Relaxed structures from a DFT study of AlH2(N(CH3)2) adsorbed on Al-terminated RuAl(100)

They can include metastable forms and reference structures, such as a clean host or a free molecule. Learned potentials proposed many of the starting structures, and made any amorphous part.

A slab (Al49C2H8NRu36), relaxed in rev-vdW-DF2 with the first 48 atoms held:
96
Lattice="10.7907 0 0 -4.1503 9.9606 0 0 0 27.5" pbc="T T F"
Al 0 0 6
Al 4.15 0.83 6
Al 8.3 1.66 6
Al 1.66 2.49 6
Al 5.81 3.32 6
Al -0.83 4.15 6
Al 3.32 4.98 6
Al 7.471 5.81 6
Al 0.83 6.64 6
Al 4.98 7.471 6
Al -1.66 8.3 6
Al 2.49 9.131 6
Ru 2.075 0.415 7.496
Ru 6.225 1.245 7.496
Ru -0.415 2.075 7.496
Ru 3.735 2.905 7.496
Ru 7.886 3.735 7.496
Ru 1.245 4.565 7.496
Ru 5.395 5.395 7.496
Ru -1.245 6.225 7.496
Ru 2.905 7.056 7.496
Ru 7.055 7.886 7.496
Ru 0.415 8.716 7.496
Ru 4.565 9.546 7.496
Al 0 0 8.993
Al 4.15 0.83 8.993
Al 8.3 1.66 8.993
Al 1.66 2.49 8.993
Al 5.81 3.32 8.993
Al -0.83 4.15 8.993
Al 3.32 4.98 8.993
Al 7.471 5.81 8.993
Al 0.83 6.64 8.993
Al 4.98 7.471 8.993
Al -1.66 8.3 8.993
Al 2.49 9.131 8.993
Ru 2.075 0.415 10.489
Ru 6.225 1.245 10.489
Ru -0.415 2.075 10.489
Ru 3.735 2.905 10.489
Ru 7.886 3.735 10.489
Ru 1.245 4.565 10.489
Ru 5.395 5.395 10.489
Ru -1.245 6.225 10.489
Ru 2.905 7.056 10.489
Ru 7.055 7.886 10.489
Ru 0.415 8.716 10.489
Ru 4.565 9.546 10.489
Al 2.502 9.135 11.949
Al 4.138 0.829 11.96
Al 8.301 1.67 11.961
Al 1.658 2.481 11.963
Al 5.817 3.323 11.961
Al -0.837 4.158 11.968
Al 3.327 4.978 11.955
Al 7.469 5.837 12.008
Al 0.807 6.631 11.958
Al 5.012 7.475 11.981
Al -1.685 8.294 12.003
Al -4.138 9.933 11.997
Ru 2.062 0.404 13.537
Ru 6.224 1.242 13.506
Ru -0.417 2.081 13.516
Ru 3.734 2.906 13.499
Ru 7.883 3.737 13.542
Ru 1.252 4.56 13.514
Ru 5.409 5.393 13.517
Ru -1.27 6.228 13.547
Ru 2.886 7.049 13.48
Ru 0.445 8.721 13.49
Ru 4.576 9.557 13.502
Ru 7.072 7.886 13.812
Al 4.146 0.835 14.768
Al 8.288 1.657 14.783
Al 1.671 2.481 14.781
Al 5.796 3.307 14.778
Al -0.819 4.159 14.773
Al 3.331 4.979 14.768
Al 0.817 6.631 14.765
Al 4.879 7.463 14.769
Al 2.509 9.133 14.77
Al -0.045 0.119 14.908
Al -1.474 8.339 14.88
Al 7.46 5.687 14.986
Al 7.297 7.994 16.342
H -1.834 8.356 16.639
H 6.686 9.493 16.848
N 7.327 6.172 17.026
H 5.21 6.003 17.19
H -1.362 6.125 17.327
C 6.12 5.686 17.722
H 6.113 4.58 17.766
C -2.279 5.76 17.806
H 8.562 4.655 17.859
H 6.08 6.075 18.755
H -2.324 6.153 18.837

A slab (Al49C2H8NRu36), relaxed in rev-vdW-DF2 with the first 48 atoms held:
96
Lattice="10.7907 0 0 -4.1503 9.9606 0 0 0 27.5" pbc="T T F"
Al 0 0 6
Al 4.15 0.83 6
Al 8.3 1.66 6
Al 1.66 2.49 6
Al 5.81 3.32 6
Al -0.83 4.15 6
Al 3.32 4.98 6
Al 7.471 5.81 6
Al 0.83 6.64 6
Al 4.98 7.471 6
Al -1.66 8.3 6
Al 2.49 9.131 6
Ru 2.075 0.415 7.496
Ru 6.225 1.245 7.496
Ru -0.415 2.075 7.496
Ru 3.735 2.905 7.496
Ru 7.886 3.735 7.496
Ru 1.245 4.565 7.496
Ru 5.395 5.395 7.496
Ru -1.245 6.225 7.496
Ru 2.905 7.056 7.496
Ru 7.055 7.886 7.496
Ru 0.415 8.716 7.496
Ru 4.565 9.546 7.496
Al 0 0 8.993
Al 4.15 0.83 8.993
Al 8.3 1.66 8.993
Al 1.66 2.49 8.993
Al 5.81 3.32 8.993
Al -0.83 4.15 8.993
Al 3.32 4.98 8.993
Al 7.471 5.81 8.993
Al 0.83 6.64 8.993
Al 4.98 7.471 8.993
Al -1.66 8.3 8.993
Al 2.49 9.131 8.993
Ru 2.075 0.415 10.489
Ru 6.225 1.245 10.489
Ru -0.415 2.075 10.489
Ru 3.735 2.905 10.489
Ru 7.886 3.735 10.489
Ru 1.245 4.565 10.489
Ru 5.395 5.395 10.489
Ru -1.245 6.225 10.489
Ru 2.905 7.056 10.489
Ru 7.055 7.886 10.489
Ru 0.415 8.716 10.489
Ru 4.565 9.546 10.489
Al 4.147 0.824 11.961
Al 8.302 1.658 11.951
Al 1.663 2.481 11.958
Al 5.811 3.326 11.959
Al -0.833 4.171 11.961
Al 3.328 4.98 11.957
Al 7.468 5.841 12.009
Al 0.811 6.64 11.96
Al 5.016 7.472 11.988
Al -1.689 8.293 12.014
Al 2.485 9.131 11.955
Al -4.138 9.929 11.988
Ru 2.081 0.398 13.527
Ru 6.231 1.246 13.503
Ru -0.416 2.093 13.491
Ru 3.737 2.907 13.499
Ru 7.889 3.72 13.507
Ru 1.254 4.56 13.514
Ru 5.409 5.399 13.525
Ru -1.265 6.247 13.544
Ru 2.889 7.05 13.487
Ru 0.421 8.717 13.528
Ru 4.564 9.543 13.497
Ru 7.068 7.875 13.902
Al -0.031 0.109 14.798
Al 4.161 0.847 14.77
Al 8.3 1.651 14.775
Al 1.67 2.48 14.769
Al 5.804 3.314 14.777
Al -0.824 4.171 14.766
Al 3.335 4.978 14.776
Al 0.823 6.625 14.761
Al 4.855 7.454 14.806
Al 2.493 9.137 14.775
Al 7.503 5.639 14.932
Al -1.51 8.346 14.999
Al 7.146 7.647 16.508
H 7.432 5.928 16.678
N -1.843 8.261 16.992
H 1.641 0.311 17.209
H -1.003 6.33 17.254
H 6.033 7.989 17.626
H 3.317 0.026 17.743
C -0.998 7.314 17.743
C -1.85 9.549 17.712
H 0.046 7.68 17.787
H -2.204 9.415 18.75
H -1.364 7.193 18.779

A slab (Al49C2H8NRu36), relaxed in rev-vdW-DF2 with the first 48 atoms held:
96
Lattice="10.7907 0 0 -4.1503 9.9606 0 0 0 27.5" pbc="T T F"
Al 0 0 6
Al 4.15 0.83 6
Al 8.3 1.66 6
Al 1.66 2.49 6
Al 5.81 3.32 6
Al -0.83 4.15 6
Al 3.32 4.98 6
Al 7.471 5.81 6
Al 0.83 6.64 6
Al 4.98 7.471 6
Al -1.66 8.3 6
Al 2.49 9.131 6
Ru 2.075 0.415 7.496
Ru 6.225 1.245 7.496
Ru -0.415 2.075 7.496
Ru 3.735 2.905 7.496
Ru 7.886 3.735 7.496
Ru 1.245 4.565 7.496
Ru 5.395 5.395 7.496
Ru -1.245 6.225 7.496
Ru 2.905 7.056 7.496
Ru 7.055 7.886 7.496
Ru 0.415 8.716 7.496
Ru 4.565 9.546 7.496
Al 0 0 8.993
Al 4.15 0.83 8.993
Al 8.3 1.66 8.993
Al 1.66 2.49 8.993
Al 5.81 3.32 8.993
Al -0.83 4.15 8.993
Al 3.32 4.98 8.993
Al 7.471 5.81 8.993
Al 0.83 6.64 8.993
Al 4.98 7.471 8.993
Al -1.66 8.3 8.993
Al 2.49 9.131 8.993
Ru 2.075 0.415 10.489
Ru 6.225 1.245 10.489
Ru -0.415 2.075 10.489
Ru 3.735 2.905 10.489
Ru 7.886 3.735 10.489
Ru 1.245 4.565 10.489
Ru 5.395 5.395 10.489
Ru -1.245 6.225 10.489
Ru 2.905 7.056 10.489
Ru 7.055 7.886 10.489
Ru 0.415 8.716 10.489
Ru 4.565 9.546 10.489
Al 4.173 0.834 12.01
Al 8.266 1.654 11.994
Al 1.678 2.489 11.964
Al 5.809 3.292 12
Al -0.835 4.15 11.956
Al 3.321 4.973 11.968
Al 7.467 5.813 11.958
Al 0.829 6.651 11.964
Al 4.982 7.465 11.959
Al -1.65 8.308 11.968
Al 2.477 9.158 11.998
Al -4.146 9.957 11.962
Ru 2.074 0.415 13.538
Ru -0.41 2.078 13.488
Ru 3.75 2.898 13.538
Ru 7.872 3.734 13.496
Ru 1.231 4.566 13.514
Ru 5.398 5.399 13.521
Ru -1.249 6.218 13.499
Ru 2.906 7.056 13.511
Ru 7.058 7.881 13.517
Ru 0.425 8.73 13.541
Ru 4.556 9.539 13.493
Ru 6.211 1.241 13.72
Al 1.664 2.501 14.767
Al -0.857 4.143 14.777
Al 3.312 4.974 14.763
Al 7.48 5.798 14.786
Al 0.821 6.647 14.767
Al 4.982 7.483 14.779
Al -1.652 8.287 14.771
Al 6.618 9.959 14.772
Al 8.386 1.676 14.87
Al 5.809 3.413 14.928
Al 2.525 9.043 14.928
Al 4.046 0.811 14.973
Al 6.266 1.252 16.419
H 5.99 3.031 16.648
H 2.547 9.461 16.648
N 4.384 0.878 16.964
H 3.829 2.918 17.202
H 0.502 8.741 17.201
H 2.593 1.738 17.729
C 3.679 1.95 17.694
H -1.092 9.357 17.726
C -0.007 9.578 17.693
H 4.047 2.023 18.734
H 0.358 9.651 18.734
